Relaxed crystal structures

CsAg2NbSe4 (Ama2), relaxed in r2SCAN+rVV10:
{"group": "Ama2", "cell": {"a": 8.047, "b": 19.873, "c": 6.098}, "sites": [["Cs", "4b", 0.25, 0.1799, 0], ["Ag", "4a", 0, 0, 0.2958], ["Ag", "4b", 0.25, 0.3861, 0.246], ["Nb", "4b", 0.25, 0.3865, 0.7462], ["Se", "4b", 0.25, 0.2866, 0.5236], ["Se", "4b", 0.25, 0.489, 0.5152], ["Se", "8c", -0.0009, 0.3809, 0.9733]]}

NaAg2AsSe4 (I-42m), relaxed in r2SCAN+rVV10:
{"group": "I-42m", "cell": {"a": 6.559, "c": 9.839}, "sites": [["Na", "2a", 0, 0, 0], ["Ag", "4d", 0, 0.5, 0.25], ["As", "2b", 0, 0, 0.5], ["Se", "8i", 0.2101, 0.2101, 0.368]]}

LiAg2AsSe4 (I-42m), relaxed in r2SCAN+rVV10:
{"group": "I-42m", "cell": {"a": 5.949, "c": 11.435}, "sites": [["Li", "2a", 0, 0, 0], ["Ag", "4d", 0, 0.5, 0.25], ["As", "2b", 0, 0, 0.5], ["Se", "8i", 0.2303, 0.2303, 0.3835]]}

KAg2SbSe4 (Ama2), relaxed in r2SCAN+rVV10:
{"group": "Ama2", "cell": {"a": 7.595, "b": 17.944, "c": 6.642}, "sites": [["K", "4b", 0.25, 0.2048, 0], ["Ag", "4a", 0, 0, 0.6753], ["Ag", "4b", 0.25, 0.3789, 0.1962], ["Sb", "4b", 0.25, 0.4062, 0.6978], ["Se", "4b", 0.25, 0.2879, 0.5], ["Se", "4b", 0.25, 0.5181, 0.4617], ["Se", "8c", -0.0152, 0.3857, 0.9195]]}
